Relaxed structures from a DFT study of the reaction H2(g) + C2H5* → H* + C2H6(g) (exchange with a surface group; the molecule's H atom bonds to the surface group's C atom, and the rest of the molecule stays on the surface) at a surface Ga atom on otherwise H-covered GaN(0001)

They can include metastable forms and reference structures, such as a clean host or a free molecule. Learned potentials proposed many of the starting structures, and made any amorphous part.

A slab (B3C2F9Ga48H24N48), relaxed in r2SCAN+rVV10 with the first 45 atoms held:
134
Lattice="11.0051 0 0 -5.5026 9.5307 0 0 0 27.5" pbc="T T F"
F 3.091 1.156 6
F 8.459 2.099 6
F -0.544 3.099 6
F -2.412 4.332 6
F 2.956 5.276 6
F 4.958 6.276 6
F 3.091 7.509 6
F -2.546 8.453 6
F -0.544 9.453 6
B 3.668 0 6.457
B -1.834 3.177 6.457
B 3.668 6.354 6.457
H 9.171 0 6.987
H 0.917 1.588 6.987
H 6.42 1.588 6.987
H 3.668 3.177 6.987
H 0.917 4.765 6.987
H 6.42 4.765 6.987
H -1.834 6.354 6.987
H -4.585 7.942 6.987
H 0.917 7.942 6.987
N 3.668 0 7.997
N 9.171 0 7.997
N 0.917 1.588 7.997
N 6.42 1.588 7.997
N -1.834 3.177 7.997
N 3.668 3.177 7.997
N 0.917 4.765 7.997
N 6.42 4.765 7.997
N -1.834 6.354 7.997
N 3.668 6.354 7.997
N -4.585 7.942 7.997
N 0.917 7.942 7.997
Ga 1.834 0 8.635
Ga 7.337 0 8.635
Ga -0.917 1.588 8.635
Ga 4.586 1.588 8.635
Ga 1.834 3.177 8.635
Ga 7.337 3.177 8.635
Ga -0.917 4.765 8.635
Ga 4.585 4.765 8.635
Ga -3.668 6.354 8.635
Ga 1.834 6.354 8.635
Ga -0.917 7.942 8.635
Ga 4.585 7.942 8.635
N 1.829 0 10.579
N -0.914 1.585 10.58
N 4.587 1.592 10.579
N 1.835 3.177 10.566
N 7.332 3.18 10.58
N -0.914 4.772 10.58
N 4.587 4.761 10.579
N -3.668 6.354 10.568
N 1.831 6.354 10.58
N -0.915 7.938 10.579
N 4.589 7.943 10.579
N 1.834 9.529 10.564
Ga 3.667 -0.001 11.223
Ga 0.92 1.589 11.227
Ga 6.421 1.587 11.221
Ga -1.833 3.179 11.219
Ga 3.668 3.178 11.229
Ga 0.919 4.765 11.227
Ga 6.416 4.769 11.228
Ga -1.835 6.356 11.229
Ga 3.669 6.351 11.227
Ga -4.584 7.943 11.23
Ga 0.916 7.942 11.227
Ga 3.668 9.527 11.221
N 0.922 1.594 13.163
N 6.427 1.583 13.154
N -1.833 3.182 13.182
N 3.663 3.175 13.165
N 0.924 4.761 13.164
N 6.414 4.776 13.166
N 3.67 6.348 13.19
N -1.84 6.357 13.167
N -4.581 7.94 13.167
N 0.915 7.946 13.163
N -1.837 9.529 13.183
N 3.663 9.524 13.154
Ga 1.813 0.002 13.815
Ga 4.602 1.604 13.8
Ga 10.097 1.563 13.787
Ga 7.309 3.182 13.789
Ga 4.591 4.738 13.828
Ga -0.9 4.793 13.802
Ga 1.813 6.356 13.808
Ga -0.909 7.927 13.816
Ga 4.598 7.958 13.808
Ga 1.835 9.528 13.841
Ga 1.837 3.176 13.856
Ga -3.669 6.356 13.854
N 4.621 1.596 15.74
N 10.083 1.565 15.74
N 7.316 3.191 15.743
N 1.813 0.011 15.777
N 1.835 3.175 15.77
N 4.585 4.732 15.797
N -0.901 4.789 15.767
N -3.669 6.358 15.767
N 1.813 6.359 15.761
N -0.912 7.929 15.777
N 4.598 7.956 15.761
N 1.839 9.525 15.751
Ga -1.835 3.181 16.024
Ga 3.673 0.014 16.106
Ga 3.667 6.351 16.099
Ga 0.9 1.618 16.501
Ga 6.453 1.574 16.484
Ga 3.653 3.135 16.544
Ga 0.936 4.75 16.507
Ga 6.433 4.787 16.514
Ga -1.859 6.357 16.522
Ga -4.575 7.928 16.512
Ga 0.928 7.966 16.51
Ga 3.644 9.526 16.505
H 0.776 1.622 18.045
H 6.523 1.631 18.031
H 0.945 4.803 18.06
H 6.438 4.764 18.065
H -1.831 6.352 18.072
H 0.927 7.95 18.062
H 6.398 7.943 18.066
H 3.679 9.521 18.054
H 2.776 0.746 18.39
H 3.298 6.216 18.392
H 3.967 6.568 18.401
H 4.575 0.767 18.469
C 3.658 2.76 18.494
C 3.654 1.26 18.806
H 2.776 3.226 18.941
H 4.535 3.223 18.952
H 3.603 1.059 19.88

A slab (B3C2F9Ga48H24N48), relaxed in r2SCAN+rVV10 with the first 45 atoms held:
134
Lattice="11.0051 0 0 -5.5026 9.5307 0 0 0 27.5" pbc="T T F"
F 3.091 1.156 6
F 8.459 2.099 6
F -0.544 3.099 6
F -2.412 4.332 6
F 2.956 5.276 6
F 4.958 6.276 6
F 3.091 7.509 6
F -2.546 8.453 6
F -0.544 9.453 6
B 3.668 0 6.457
B -1.834 3.177 6.457
B 3.668 6.354 6.457
H 9.171 0 6.987
H 0.917 1.588 6.987
H 6.42 1.588 6.987
H 3.668 3.177 6.987
H 0.917 4.765 6.987
H 6.42 4.765 6.987
H -1.834 6.354 6.987
H -4.585 7.942 6.987
H 0.917 7.942 6.987
N 3.668 0 7.997
N 9.171 0 7.997
N 0.917 1.588 7.997
N 6.42 1.588 7.997
N -1.834 3.177 7.997
N 3.668 3.177 7.997
N 0.917 4.765 7.997
N 6.42 4.765 7.997
N -1.834 6.354 7.997
N 3.668 6.354 7.997
N -4.585 7.942 7.997
N 0.917 7.942 7.997
Ga 1.834 0 8.635
Ga 7.337 0 8.635
Ga -0.917 1.588 8.635
Ga 4.586 1.588 8.635
Ga 1.834 3.177 8.635
Ga 7.337 3.177 8.635
Ga -0.917 4.765 8.635
Ga 4.585 4.765 8.635
Ga -3.668 6.354 8.635
Ga 1.834 6.354 8.635
Ga -0.917 7.942 8.635
Ga 4.585 7.942 8.635
N 1.83 0.001 10.58
N 7.336 0 10.564
N -0.913 1.586 10.579
N 4.586 1.594 10.581
N 1.836 3.177 10.567
N 7.331 3.179 10.58
N -0.913 4.77 10.58
N 4.587 4.76 10.579
N 1.831 6.352 10.579
N 7.336 6.353 10.566
N -0.916 7.94 10.58
N 4.588 7.944 10.578
Ga 3.669 0.002 11.225
Ga 0.92 1.591 11.227
Ga 6.419 1.588 11.224
Ga -1.835 3.178 11.22
Ga 3.668 3.179 11.234
Ga 0.92 4.764 11.229
Ga 6.416 4.767 11.23
Ga -1.836 6.354 11.224
Ga 3.669 6.351 11.225
Ga -4.584 7.942 11.225
Ga 0.918 7.941 11.224
Ga 3.668 9.53 11.22
N 3.669 0.003 13.191
N 0.922 1.596 13.164
N 6.422 1.583 13.159
N -1.835 3.18 13.183
N 3.664 3.18 13.173
N 0.924 4.758 13.166
N 6.414 4.773 13.168
N -1.842 6.354 13.16
N 3.669 6.35 13.186
N -4.58 7.938 13.16
N 0.92 7.943 13.158
N 3.663 9.528 13.153
Ga 1.807 0 13.805
Ga 4.602 1.614 13.813
Ga 10.099 1.564 13.791
Ga 7.307 3.179 13.796
Ga 4.591 4.747 13.833
Ga -0.902 4.791 13.799
Ga 1.814 6.354 13.811
Ga -0.903 7.919 13.801
Ga 4.598 7.96 13.801
Ga 1.835 9.527 13.839
Ga 1.838 3.177 13.867
Ga -3.669 6.354 13.852
N 10.091 1.57 15.748
N 4.602 7.965 15.745
N 1.839 9.522 15.745
N 1.813 0.004 15.767
N 4.609 1.608 15.774
N 1.837 3.174 15.782
N 7.312 3.18 15.752
N -0.908 4.789 15.759
N 4.589 4.751 15.8
N -3.669 6.355 15.763
N 1.813 6.355 15.763
N -0.907 7.921 15.761
Ga 3.673 0.004 16.041
Ga -1.837 3.18 16.028
Ga 3.667 6.368 16.11
Ga 0.915 1.608 16.511
Ga 6.451 1.56 16.501
Ga 0.926 4.749 16.509
Ga 6.436 4.785 16.515
Ga -1.86 6.356 16.516
Ga 6.428 7.923 16.508
Ga 0.928 7.962 16.507
Ga 3.648 9.529 16.49
Ga 3.649 3.174 16.578
H 6.53 1.562 18.047
H 3.677 9.495 18.042
H 0.816 1.553 18.055
H 6.46 4.747 18.065
H 0.885 4.785 18.058
H -1.828 6.357 18.064
H 0.917 7.949 18.057
H 6.395 7.94 18.058
H 3.682 7.154 18.244
H 3.594 6.413 18.371
C 3.7 2.906 18.54
H 4.614 2.337 18.73
H 2.866 2.227 18.753
H 2.727 4.675 19.377
H 4.503 4.75 19.368
C 3.642 4.091 19.499
H 3.662 3.755 20.54

A slab (B3C2F9Ga48H24N48), relaxed in r2SCAN+rVV10 with the first 45 atoms held:
134
Lattice="11.0051 0 0 -5.5026 9.5307 0 0 0 27.5" pbc="T T F"
F 3.091 1.156 6
F 8.459 2.099 6
F -0.544 3.099 6
F -2.412 4.332 6
F 2.956 5.276 6
F 4.958 6.276 6
F 3.091 7.509 6
F -2.546 8.453 6
F -0.544 9.453 6
B 3.668 0 6.457
B -1.834 3.177 6.457
B 3.668 6.354 6.457
H 9.171 0 6.987
H 0.917 1.588 6.987
H 6.42 1.588 6.987
H 3.668 3.177 6.987
H 0.917 4.765 6.987
H 6.42 4.765 6.987
H -1.834 6.354 6.987
H -4.585 7.942 6.987
H 0.917 7.942 6.987
N 3.668 0 7.997
N 9.171 0 7.997
N 0.917 1.588 7.997
N 6.42 1.588 7.997
N -1.834 3.177 7.997
N 3.668 3.177 7.997
N 0.917 4.765 7.997
N 6.42 4.765 7.997
N -1.834 6.354 7.997
N 3.668 6.354 7.997
N -4.585 7.942 7.997
N 0.917 7.942 7.997
Ga 1.834 0 8.635
Ga 7.337 0 8.635
Ga -0.917 1.588 8.635
Ga 4.586 1.588 8.635
Ga 1.834 3.177 8.635
Ga 7.337 3.177 8.635
Ga -0.917 4.765 8.635
Ga 4.585 4.765 8.635
Ga -3.668 6.354 8.635
Ga 1.834 6.354 8.635
Ga -0.917 7.942 8.635
Ga 4.585 7.942 8.635
N 1.83 0.001 10.58
N 7.336 0 10.564
N -0.914 1.585 10.58
N 4.586 1.594 10.581
N 1.836 3.177 10.567
N 7.331 3.178 10.58
N -0.913 4.769 10.579
N 4.587 4.761 10.579
N 1.831 6.353 10.58
N 7.336 6.353 10.567
N -0.915 7.94 10.579
N 4.587 7.944 10.579
Ga 3.668 0.001 11.224
Ga 0.92 1.591 11.227
Ga 6.419 1.587 11.223
Ga -1.834 3.178 11.221
Ga 3.667 3.179 11.231
Ga 0.919 4.763 11.228
Ga 6.416 4.767 11.23
Ga -1.835 6.354 11.223
Ga 3.67 6.351 11.226
Ga -4.586 7.942 11.225
Ga 0.918 7.942 11.224
Ga 3.668 9.529 11.222
N 3.668 0.001 13.189
N 0.922 1.596 13.164
N 6.423 1.583 13.158
N -1.835 3.179 13.184
N 3.662 3.18 13.169
N 0.923 4.758 13.165
N 6.416 4.772 13.168
N 3.671 6.349 13.189
N -1.84 6.354 13.158
N -4.584 7.939 13.16
N 0.921 7.946 13.159
N 3.662 9.527 13.157
Ga 1.806 0 13.805
Ga 4.6 1.615 13.807
Ga 10.099 1.563 13.795
Ga 7.308 3.177 13.798
Ga 4.593 4.742 13.832
Ga -0.902 4.79 13.8
Ga -3.668 6.356 13.846
Ga 1.814 6.354 13.807
Ga -0.902 7.92 13.801
Ga 4.596 7.96 13.806
Ga 1.835 9.529 13.845
Ga 1.837 3.177 13.868
N 10.093 1.567 15.75
N 1.811 0.002 15.768
N 4.603 1.61 15.762
N 1.837 3.176 15.781
N 7.312 3.177 15.756
N 4.594 4.742 15.801
N -0.908 4.788 15.761
N -3.664 6.361 15.753
N 1.813 6.357 15.757
N -0.905 7.923 15.761
N 4.596 7.962 15.756
N 1.836 9.528 15.754
Ga 3.671 0.005 16.039
Ga -1.835 3.177 16.03
Ga 3.667 6.358 16.099
Ga 9.148 -0.001 16.505
Ga 0.917 1.609 16.513
Ga 6.436 1.563 16.504
Ga 0.927 4.751 16.505
Ga 6.445 4.792 16.509
Ga -1.859 6.358 16.515
Ga 6.428 7.922 16.507
Ga 0.929 7.963 16.507
Ga 3.654 3.167 16.582
H 0.831 1.555 18.057
H 6.443 1.577 18.052
H 0.906 4.824 18.056
H 6.5 4.796 18.053
H -1.829 6.363 18.062
H 0.923 7.936 18.057
H 6.388 7.925 18.059
H 3.674 9.523 18.054
H 3.227 6.375 18.359
H 3.901 6.717 18.361
C 3.495 2.899 18.545
H 3.493 1.805 18.659
H 2.474 3.205 18.788
H 5.482 3.134 19.421
H 4.504 4.586 19.499
C 4.464 3.498 19.56
H 4.156 3.24 20.577
